Relaxed structures: C2/m TaAs2(100) on Fm-3m Cu(100)

3 cells of TaAs2(100) on 12 of Cu(100), with [001] along [011]; the film is strained by −1.2% and −2.7% in the plane and +1.4% along its normal. The learned potential PET-MAD placed the film on the substrate, for up to three pairs of terminations. DFT then relaxed up to 6 Å on each side of the interface, with the rest of the substrate held and the rest of the film rigid, and the same atoms of each slab alone.

The interface (36 As, 84 Cu and 18 Ta atoms), relaxed in r2SCAN+rVV10:
138
Lattice="7.5718 0 0 0 10.0957 0 0 0 38.4" pbc="T T F"
Cu 0 2.523 7.671
Cu 2.524 2.523 7.671
Cu 5.048 2.523 7.671
Cu 0 5.047 7.671
Cu 2.524 5.047 7.671
Cu 5.048 5.047 7.671
Cu 0 7.571 7.671
Cu 2.524 7.571 7.671
Cu 5.048 7.571 7.671
Cu 0 10.095 7.671
Cu 2.524 10.095 7.671
Cu 5.048 10.095 7.671
Cu 1.261 1.261 9.389
Cu 3.785 1.261 9.389
Cu 6.309 1.261 9.389
Cu 1.261 3.784 9.389
Cu 3.785 3.784 9.389
Cu 6.309 3.784 9.389
Cu 1.261 6.308 9.389
Cu 3.785 6.308 9.389
Cu 6.309 6.308 9.389
Cu 1.261 8.832 9.389
Cu 3.785 8.832 9.389
Cu 6.309 8.832 9.389
Cu 0.001 0.001 11.166
Cu 2.525 0.001 11.166
Cu 5.048 0.001 11.166
Cu 0.001 2.525 11.166
Cu 2.525 2.525 11.166
Cu 5.048 2.525 11.166
Cu 0.001 5.049 11.166
Cu 2.525 5.049 11.166
Cu 5.048 5.049 11.166
Cu 0.001 7.573 11.166
Cu 2.525 7.573 11.166
Cu 5.048 7.573 11.166
Cu 1.262 1.262 12.92
Cu 3.786 1.262 12.92
Cu 6.31 1.262 12.92
Cu 1.262 3.786 12.92
Cu 3.786 3.786 12.92
Cu 6.31 3.786 12.92
Cu 1.262 6.31 12.92
Cu 3.786 6.31 12.92
Cu 6.31 6.31 12.92
Cu 1.262 8.834 12.92
Cu 3.786 8.834 12.92
Cu 6.31 8.834 12.92
Cu 0.002 2.523 14.698
Cu 2.545 2.523 14.682
Cu 5.047 2.524 14.68
Cu 2.535 5.067 14.691
Cu 5.042 5.052 14.693
Cu 7.571 5.051 14.707
Cu 2.531 7.572 14.698
Cu 5.026 7.572 14.703
Cu 7.563 7.572 14.7
Cu 2.535 10.076 14.691
Cu 5.042 10.092 14.694
Cu 7.571 10.092 14.708
Cu 1.297 1.256 16.434
Cu 1.296 3.789 16.433
Cu 3.8 1.229 16.458
Cu 6.298 1.28 16.459
Cu 3.8 3.818 16.456
Cu 6.299 3.768 16.459
Cu 1.292 6.33 16.468
Cu 6.259 6.311 16.454
Cu 1.293 8.812 16.469
Cu 6.258 8.832 16.454
Cu 3.773 6.344 16.55
Cu 3.773 8.803 16.554
Cu 7.526 5.058 18.118
Cu 7.503 7.57 18.122
Cu 7.524 10.083 18.115
Cu 0.092 2.521 18.246
Cu 2.59 2.525 18.175
Cu 5.1 2.528 18.233
Cu 2.488 0.037 18.279
Cu 5.084 0.03 18.294
Cu 2.488 5.011 18.274
Cu 5.081 5.024 18.286
Cu 2.547 7.569 18.454
Cu 5.131 7.573 18.471
As 0.79 0.832 20.126
As 0.786 4.186 20.124
As 3.76 5.866 20.196
As 0.813 7.558 20.234
As 3.762 9.246 20.19
As 3.745 2.511 20.298
Ta 6.406 2.504 20.615
Ta 6.425 5.926 20.569
Ta 6.426 9.192 20.569
Ta 2.678 0.826 22.04
Ta 2.677 4.192 22.041
Ta 2.703 7.557 22.042
As 5.274 0.794 22.2
As 5.274 4.221 22.196
As 5.281 7.558 22.219
As 0.656 2.509 22.609
As 0.666 5.872 22.58
As 0.667 9.242 22.579
As 3.181 2.509 24.103
As 3.177 5.874 24.111
As 3.177 9.239 24.111
As 6.101 0.821 24.495
As 6.101 4.198 24.494
As 6.102 7.558 24.499
Ta 1.154 7.557 24.64
Ta 1.156 0.828 24.652
Ta 1.156 4.19 24.652
Ta 4.924 2.51 26.161
Ta 4.924 5.875 26.161
Ta 4.924 9.241 26.161
As 7.546 2.508 26.292
As 7.546 5.873 26.292
As 7.546 9.239 26.292
As 2.902 0.827 26.746
As 2.902 4.192 26.746
As 2.902 7.557 26.746
As 5.417 0.828 28.192
As 5.417 4.193 28.192
As 5.417 7.558 28.192
As 0.793 2.504 28.594
As 0.793 5.87 28.594
As 0.793 9.235 28.594
Ta 3.399 2.509 28.825
Ta 3.399 5.874 28.825
Ta 3.399 9.239 28.825
Ta 7.127 0.822 30.149
Ta 7.127 4.188 30.149
Ta 7.127 7.553 30.149
As 2.189 0.825 30.496
As 2.189 4.19 30.496
As 2.189 7.555 30.496
As 5.321 2.503 30.812
As 5.321 5.868 30.812
As 5.321 9.234 30.812

The strained slab of C2/m TaAs2(100) alone (36 As and 18 Ta atoms), relaxed in r2SCAN+rVV10:
54
Lattice="7.5718 0 0 0 10.0957 0 0 0 24" pbc="T T F"
As 0.664 0.829 6.394
As 0.664 4.194 6.394
As 0.664 7.559 6.395
As 3.873 2.51 6.87
As 3.873 5.875 6.87
As 3.873 9.241 6.87
Ta 6.559 2.511 7.27
Ta 6.559 5.876 7.27
Ta 6.559 9.241 7.27
Ta 2.656 0.828 8.608
Ta 2.656 4.193 8.608
Ta 2.656 7.558 8.608
As 5.243 0.828 8.793
As 5.243 4.193 8.793
As 5.243 7.559 8.793
As 0.682 2.51 9.214
As 0.682 5.876 9.214
As 0.682 9.241 9.214
As 3.183 2.51 10.677
As 3.183 5.876 10.677
As 3.183 9.241 10.677
As 6.101 0.829 11.117
As 6.101 4.194 11.117
As 6.101 7.559 11.117
Ta 1.161 0.828 11.255
Ta 1.161 4.193 11.255
Ta 1.161 7.558 11.255
Ta 4.917 2.512 12.765
Ta 4.917 5.877 12.765
Ta 4.917 9.242 12.765
As 7.539 2.51 12.895
As 7.539 5.875 12.895
As 7.539 9.24 12.895
As 2.895 0.828 13.35
As 2.895 4.193 13.35
As 2.895 7.559 13.35
As 5.41 0.829 14.796
As 5.41 4.194 14.796
As 5.41 7.56 14.796
As 0.786 2.506 15.197
As 0.786 5.871 15.197
As 0.786 9.236 15.197
Ta 3.392 2.51 15.428
Ta 3.392 5.876 15.428
Ta 3.392 9.241 15.428
Ta 7.12 0.824 16.752
Ta 7.12 4.189 16.752
Ta 7.12 7.554 16.752
As 2.183 0.826 17.099
As 2.183 4.191 17.099
As 2.183 7.557 17.099
As 5.314 2.505 17.415
As 5.314 5.87 17.415
As 5.314 9.235 17.415
